Relaxed point defects in SrCaTi2O6 (Pmn21)

Each is one defect in a periodic cell, named by the atoms that it adds and removes. Nearby atoms may have rearranged, and its site needn't be the most stable one. Unless it was free, the lattice is the bulk crystal's, which may come from another functional.

One Ca vacancy (Ca19O120Sr20Ti40, charge -2), relaxed in r2SCAN:
199
Lattice="7.7172 5.4792 10.9489 -7.7172 5.4792 10.9489 7.7172 -10.9585 5.4745" pbc="T T T"
Ti 1.906 -1.331 2.761
O 1.793 0.086 4.02
O 1.734 -2.656 4.188
O 3.857 -4.051 5.205
O 3.87 1.437 5.243
Ti -1.905 1.353 5.445
Ti 1.906 1.354 5.446
Ti 5.78 -4.133 5.508
Ca 3.824 -1.516 5.494
Sr 0 -1.297 5.454
O 0.001 1.332 5.842
O 5.524 -5.637 6.655
O 2.189 -0.158 6.695
O 5.519 -0.19 6.651
O 5.532 -8.263 6.891
O 2.143 -2.841 6.928
O 5.579 -2.849 6.936
O -2.11 2.628 6.952
O 2.111 2.628 6.952
O 0.001 -1.45 7.94
O 7.718 -6.775 7.977
Ti 5.821 -6.894 8.231
Sr 3.863 -4.195 8.206
Ti 5.79 -1.359 8.231
Ti 1.931 -1.347 8.222
Sr 3.854 1.297 8.191
Ca 0 1.538 8.245
Ti -1.928 4.102 8.218
Ti 1.929 4.102 8.218
Ca 7.718 -3.989 8.253
O 3.847 -6.793 8.56
O 3.857 -1.333 8.595
O -3.855 4.123 8.585
O 3.856 4.123 8.585
O 6.027 -5.297 9.404
O 9.408 -5.297 9.404
O -1.652 0.166 9.404
O 1.652 0.166 9.403
O 6.059 0.179 9.382
O 5.878 -8.061 9.726
O 9.557 -8.061 9.727
O 1.716 -2.645 9.673
O 5.987 -2.628 9.678
O -1.707 2.841 9.675
O 1.709 2.842 9.675
O 6.018 2.852 9.673
O 3.855 -4.036 10.688
O -3.859 1.45 10.675
O 3.861 1.451 10.674
Sr 7.718 -6.808 10.918
Sr 0 -1.303 10.947
Sr 7.718 -1.299 10.939
Sr 0 4.185 10.944
Ca 3.872 -7.033 10.968
Ti 1.926 -4.122 10.97
Ti 5.785 -4.144 10.955
Ti 9.649 -4.144 10.955
Ca 3.866 -1.558 10.999
Ti -1.927 1.352 10.971
Ti 1.928 1.352 10.971
Ti 5.789 1.363 10.967
Ca -3.864 3.94 11.004
Ca 3.865 3.941 11.003
Sr 7.717 4.207 10.969
O 7.718 -4.161 11.318
O 0.001 1.312 11.332
O 7.718 1.324 11.32
O 2.216 -5.667 12.124
O 5.512 -5.655 12.134
O 9.923 -5.655 12.133
O -2.206 -0.178 12.124
O 2.208 -0.179 12.124
O 5.524 -0.171 12.123
O 9.911 -0.171 12.123
O -5.536 5.315 12.136
O -2.192 5.299 12.125
O 2.193 5.298 12.125
O 5.536 5.315 12.136
O 2.138 -2.846 12.409
O 5.585 -2.848 12.413
O 9.85 -2.848 12.413
O -5.588 2.641 12.396
O -2.121 2.624 12.407
O 2.121 2.624 12.407
O 5.589 2.642 12.396
O 7.718 -6.895 13.412
O 0.001 -1.447 13.428
O 7.718 -1.441 13.418
O 0.001 4.048 13.423
O 7.718 3.989 13.456
Ti 1.93 -6.818 13.71
Ti 13.505 -6.818 13.709
Sr 3.859 -4.187 13.69
Sr 11.576 -4.187 13.689
Ca 7.717 -3.954 13.727
Ti -1.931 -1.351 13.711
Ti 1.931 -1.352 13.71
Ti 5.789 -1.366 13.7
Ti 9.646 -1.366 13.7
Sr -3.866 1.307 13.677
Sr 3.867 1.307 13.676
Ca 7.718 1.532 13.734
Ca 0.001 1.556 13.744
Ti -1.93 4.121 13.711
Ti 1.931 4.121 13.711
Ti 5.812 4.148 13.71
Sr -3.88 6.78 13.691
Sr 3.881 6.779 13.691
Ca 0 -3.942 13.787
O 3.866 -1.314 14.048
O 11.569 -1.314 14.047
O -3.852 4.123 14.016
O 3.853 4.124 14.017
O 1.706 -5.303 14.865
O 6.049 -5.306 14.868
O 9.387 -5.306 14.868
O 13.73 -5.303 14.865
O -1.659 0.182 14.859
O 1.661 0.182 14.858
O 6.063 0.165 14.87
O 9.372 0.165 14.87
O -1.676 5.657 14.86
O 1.676 5.657 14.859
O 5.925 5.565 14.969
O -1.764 -2.616 15.142
O 1.765 -2.615 15.142
O 5.984 -2.632 15.148
O 9.451 -2.631 15.148
O 5.984 2.823 15.137
O -1.73 2.853 15.146
O 1.731 2.853 15.146
O 3.862 -4.054 16.17
O 11.574 -4.054 16.17
O 3.861 1.429 16.154
O 3.849 6.915 16.193
Ti 5.777 -4.136 16.44
Ti 9.658 -4.136 16.439
Sr 0 -1.318 16.434
Sr 7.717 -1.306 16.422
Ti 5.788 1.354 16.436
Ti 9.647 1.354 16.436
Ca 3.895 3.964 16.443
Sr 0.001 4.175 16.422
Ti 1.906 -4.107 16.48
Ti 13.528 -4.107 16.481
Ca 3.859 -1.545 16.47
Ca 11.575 -1.545 16.47
Ti 1.937 1.346 16.456
Ti -1.933 6.834 16.451
Ti 1.934 6.834 16.452
O 0 -4.103 16.599
O 7.718 -4.149 16.79
O 0 1.338 16.783
O 7.717 1.342 16.795
O 0.001 6.789 16.781
O 2.193 -0.158 17.603
O 5.537 -0.175 17.603
O 9.898 -0.175 17.603
O 2.2 5.289 17.6
O 5.529 5.322 17.644
O 2.185 -2.784 17.84
O 5.587 -2.855 17.894
O 9.849 -2.855 17.894
O 2.139 2.631 17.885
O 5.574 2.639 17.876
O -2.096 8.097 17.901
O 2.096 8.097 17.901
O 7.718 -1.456 18.905
O 0 4.025 18.898
Sr 3.865 6.777 19.141
Ca 7.717 -3.935 19.202
Ti 1.896 -1.415 19.18
Ti 5.781 -1.36 19.178
Ti 9.653 -1.36 19.179
Sr 3.854 1.284 19.155
Ca 7.718 1.549 19.206
Ti 1.927 4.12 19.18
Ti 5.787 4.133 19.171
Ca 0 7.052 19.205
O 3.871 -1.313 19.509
O 3.861 4.147 19.544
O 6.066 0.173 20.346
O 9.37 0.173 20.346
O 1.659 5.659 20.331
O 5.981 -2.63 20.634
O 9.455 -2.63 20.634
O 6.002 2.833 20.621
O 1.731 2.851 20.627
O 1.701 8.332 20.622
O 3.864 1.443 21.636
Ca 3.846 -1.553 21.917
Sr 7.718 -1.293 21.89
Ti 5.791 1.357 21.919
Ca 3.852 3.921 21.948
Ti 1.93 6.842 21.917
O 7.718 1.318 22.297
O 5.503 -0.188 23.073
O 5.58 2.633 23.357
O 7.718 -1.387 24.374

One Sr vacancy (Ca20O120Sr19Ti40, charge -2), relaxed in r2SCAN:
199
Lattice="7.7172 5.4792 10.9489 -7.7172 5.4792 10.9489 7.7172 -10.9585 5.4745" pbc="T T T"
Ti 1.924 -1.336 2.754
O 1.654 0.181 3.911
O 1.722 -2.628 4.192
O 3.856 -4.035 5.202
O 3.851 1.441 5.224
Ti 5.777 -4.141 5.511
Ca 3.856 -1.538 5.519
Sr -0.002 -1.298 5.464
Ti -1.894 1.41 5.502
Ti 1.889 1.409 5.502
O -0.002 1.25 5.856
O 5.522 -5.65 6.641
O 5.526 -0.179 6.644
O 2.197 -0.174 6.652
O 5.598 -8.319 6.937
O 2.129 -2.843 6.93
O 5.576 -2.848 6.939
O -2.149 2.612 6.964
O 2.144 2.613 6.965
O 7.716 -6.878 7.926
O -0.002 -1.44 7.947
Sr 3.846 -4.185 8.21
Ti 1.929 -1.338 8.205
Sr 3.868 1.297 8.205
Ca -0.002 1.569 8.233
Ca 7.715 -9.372 8.29
Ti 5.828 -6.825 8.313
Ca 7.716 -3.953 8.256
Ti 5.79 -1.37 8.255
O 3.86 -6.801 8.577
O 3.852 -1.315 8.577
O -3.863 4.144 8.574
O 3.861 4.144 8.574
O 5.991 -5.235 9.345
O -1.652 0.186 9.383
O 1.648 0.187 9.382
O 6.063 0.185 9.381
O 5.956 -8.128 9.656
O 9.475 -8.127 9.657
O 1.731 -2.628 9.672
O 5.962 -2.605 9.69
O -1.739 2.852 9.68
O 1.735 2.853 9.681
O 5.989 2.85 9.679
O 3.855 -4.043 10.691
O -3.861 1.434 10.687
O 3.858 1.434 10.686
Sr -0.002 -1.29 10.926
Sr 7.716 -1.305 10.946
Ti -1.931 1.37 10.947
Ti 1.926 1.37 10.948
Sr -0.002 4.19 10.929
Sr 7.715 4.199 10.931
Ca 3.859 -7.026 10.995
Ti 5.827 -4.202 10.971
Ti 9.602 -4.202 10.971
Ti 1.939 -4.116 10.954
Ca 3.88 -1.575 10.985
Ti 5.787 1.363 10.968
Ca -3.85 3.937 10.971
Ca 3.845 3.937 10.972
O 7.715 -4.064 11.302
O -0.002 1.33 11.324
O 7.715 1.327 11.324
O 2.19 -5.663 12.121
O -2.204 -0.184 12.122
O 2.201 -0.185 12.121
O 5.52 -0.178 12.125
O 9.911 -0.178 12.125
O -5.513 5.301 12.121
O -2.206 5.302 12.12
O 2.202 5.303 12.12
O 5.51 5.301 12.122
O 5.459 -5.622 12.163
O 9.971 -5.622 12.164
O 2.123 -2.851 12.417
O 5.581 -2.85 12.418
O 9.85 -2.85 12.417
O -5.587 2.629 12.409
O -2.133 2.631 12.411
O 2.13 2.631 12.412
O 5.583 2.629 12.409
O -0.002 -1.425 13.416
O 7.715 -1.438 13.425
O 7.716 4.041 13.41
O -0.002 4.055 13.415
O 7.715 -6.907 13.47
Ti 5.83 -6.824 13.645
Ti 9.599 -6.826 13.645
Ti 1.938 -6.816 13.708
Ti 13.49 -6.816 13.708
Sr 3.852 -4.184 13.682
Sr 11.578 -4.183 13.682
Ca -0.002 -3.931 13.72
Ca 7.716 -3.945 13.725
Ti 5.782 -1.378 13.689
Ti 9.648 -1.378 13.689
Ti -1.93 -1.345 13.689
Ti 1.926 -1.345 13.689
Sr -3.863 1.292 13.673
Sr 3.859 1.292 13.673
Ca 7.715 1.549 13.728
Ca -0.002 1.556 13.734
Ti -1.931 4.124 13.71
Ti 1.927 4.124 13.711
Ti 5.789 4.143 13.703
Sr -3.867 6.788 13.693
Sr 3.864 6.788 13.693
O 3.856 -1.33 14.064
O 11.575 -1.33 14.064
O -3.864 4.156 14.057
O 3.861 4.156 14.056
O 1.663 -5.296 14.863
O 6.047 -5.296 14.867
O 9.383 -5.297 14.867
O 13.769 -5.297 14.864
O -1.663 0.186 14.858
O 1.66 0.186 14.858
O 6.055 0.181 14.863
O 9.376 0.181 14.863
O -1.671 5.665 14.855
O 1.667 5.665 14.855
O 6.06 5.66 14.859
O -1.72 -2.628 15.148
O 1.716 -2.628 15.148
O 9.436 -2.631 15.15
O -1.728 2.86 15.143
O 1.725 2.86 15.143
O 5.991 2.851 15.141
O 5.995 -2.63 15.151
O 3.856 -4.025 16.164
O 11.575 -4.026 16.165
O 3.858 1.444 16.151
O 3.863 6.918 16.172
Ti 5.782 -4.131 16.439
Ti 9.647 -4.131 16.44
Sr -0.002 -1.288 16.415
Sr 7.716 -1.293 16.415
Ti 5.786 1.35 16.427
Ti 9.644 1.35 16.428
Sr -0.002 4.182 16.429
Ti 1.925 -4.098 16.46
Ti 13.504 -4.098 16.46
Ca 3.847 -1.543 16.486
Ca 11.584 -1.543 16.487
Ti 1.935 1.339 16.461
Ca 3.858 3.942 16.468
Ti -1.944 6.828 16.455
Ti 1.939 6.828 16.455
O -0.002 -4.156 16.808
O 7.715 -4.148 16.801
O -0.002 1.342 16.79
O 7.716 1.332 16.791
O -0.002 6.808 16.775
O 2.191 -0.171 17.591
O 5.519 -0.174 17.596
O 9.912 -0.174 17.596
O 2.188 5.3 17.593
O 5.516 5.305 17.602
O 2.117 -2.839 17.887
O 5.583 -2.846 17.889
O 9.847 -2.847 17.888
O 2.138 2.631 17.888
O 5.585 2.637 17.879
O -2.118 8.104 17.89
O 2.115 8.104 17.889
O 7.716 -1.439 18.898
O -0.002 4.012 18.904
Ca 7.715 -3.929 19.216
Ti 5.782 -1.359 19.18
Ti 9.649 -1.358 19.18
Sr 3.868 1.295 19.159
Ca 7.715 1.559 19.205
Ti 1.924 4.11 19.204
Ti 5.784 4.141 19.153
Sr 3.844 6.777 19.155
Ca -0.002 7.052 19.196
Ti 1.886 -1.346 19.262
O 3.854 -1.322 19.526
O 3.862 4.164 19.526
O 1.723 0.244 20.295
O 6.058 0.182 20.332
O 9.374 0.182 20.332
O 1.651 5.665 20.329
O 5.98 -2.621 20.624
O 9.451 -2.62 20.624
O 1.753 2.874 20.639
O 5.983 2.851 20.622
O 1.726 8.33 20.629
O 3.859 1.435 21.641
Ca 3.853 -1.545 21.943
Sr 7.715 -1.29 21.9
Ti 5.774 1.364 21.903
Ca 3.834 3.904 21.934
Ti 1.925 6.842 21.918
O 7.716 1.332 22.261
O 5.524 -0.185 23.071
O 5.59 2.628 23.366
O 7.717 -1.43 24.38
